Relaxed surfaces of ScNbBi2 (P-3m1)

Miller indices refer to the conventional cell with roughly a = 4.2 Å, c = 6.7 Å. A slab's termination, or an adsorbate's site, needn't be the most stable one. Unless it was free, the lattice is the bulk crystal's, which may come from another functional.

A (01-11) slab (12 Bi, 6 Nb and 6 Sc atoms), relaxed in RPBE with the first 10 atoms held:
24
Lattice="7.9909 0 0 2.3042 8.2837 0 0 0 24.6642" pbc="T T F"
Nb 7.394 0.199 10.705
Nb 8.547 4.34 10.705
Bi 4.867 0.912 12.087
Bi 6.019 5.054 12.087
Sc 3.402 3.552 12.332
Sc 4.554 7.694 12.332
Bi 0.786 2.05 12.577
Bi 1.938 6.191 12.577
Nb 6.249 2.763 13.959
Nb 7.401 6.905 13.959
Bi 7.124 2.463 8.637
Bi 8.494 6.616 8.733
Bi 3.291 3.849 9.069
Bi 4.182 7.493 9.132
Sc 4.562 0.866 9.152
Sc 5.932 5.179 9.152
Nb 1.562 1.871 9.901
Nb 4.092 1.09 14.764
Sc 1.091 2.097 15.512
Bi 3.775 3.753 15.532
Sc 2.025 6.066 15.512
Bi 4.665 7.399 15.597
Bi 7.454 4.631 15.932
Bi 6.521 0.498 16.029

A (01-11) slab (12 Bi, 6 Nb and 6 Sc atoms), relaxed in RPBE with the first 15 atoms held:
24
Lattice="7.9909 0 0 2.3042 8.2837 0 0 0 24.6642" pbc="T T F"
Bi 7.124 2.463 7.388
Bi 8.494 6.616 7.483
Bi 3.292 3.849 7.819
Sc 4.562 0.866 7.902
Sc 5.932 5.18 7.902
Bi 4.182 7.493 7.882
Nb 1.563 1.871 8.651
Nb 7.394 0.199 9.455
Nb 8.547 4.34 9.455
Bi 4.867 0.912 10.837
Bi 6.019 5.054 10.837
Sc 3.402 3.552 11.082
Sc 4.554 7.694 11.082
Bi 0.786 2.05 11.327
Bi 1.938 6.191 11.327
Nb 6.216 2.789 12.808
Nb 7.374 6.841 12.813
Nb 4.08 1.054 13.518
Sc 1.085 2.072 14.27
Bi 3.75 3.722 14.3
Sc 2.014 6.039 14.275
Bi 4.641 7.384 14.38
Bi 6.515 0.473 14.79
Bi 7.454 4.604 14.779

A (01-11) slab with N added as an adsorbate (12 Bi, 1 N, 6 Nb and 6 Sc atoms), relaxed in RPBE with the first 15 atoms held:
25
Lattice="7.9909 0 0 2.3042 8.2837 0 0 0 24.6642" pbc="T T F"
Bi 7.124 2.463 7.388
Bi 8.494 6.616 7.483
Bi 3.292 3.849 7.819
Sc 4.562 0.866 7.902
Sc 5.932 5.18 7.902
Bi 4.182 7.493 7.882
Nb 1.563 1.871 8.651
Nb 7.394 0.199 9.455
Nb 8.547 4.34 9.455
Bi 4.867 0.912 10.837
Bi 6.019 5.054 10.837
Sc 3.402 3.552 11.082
Sc 4.554 7.694 11.082
Bi 0.786 2.05 11.327
Bi 1.938 6.191 11.327
Nb 6.003 2.789 12.84
Nb 7.255 6.928 12.794
N 4.167 3.332 13.025
Nb 3.627 1.476 13.519
Bi 4.68 7.186 14.243
Sc 0.717 1.43 14.282
Sc 1.88 6.171 14.291
Bi 5.966 0.501 14.93
Bi 7.336 4.519 14.862
Bi 2.211 3.475 15.694
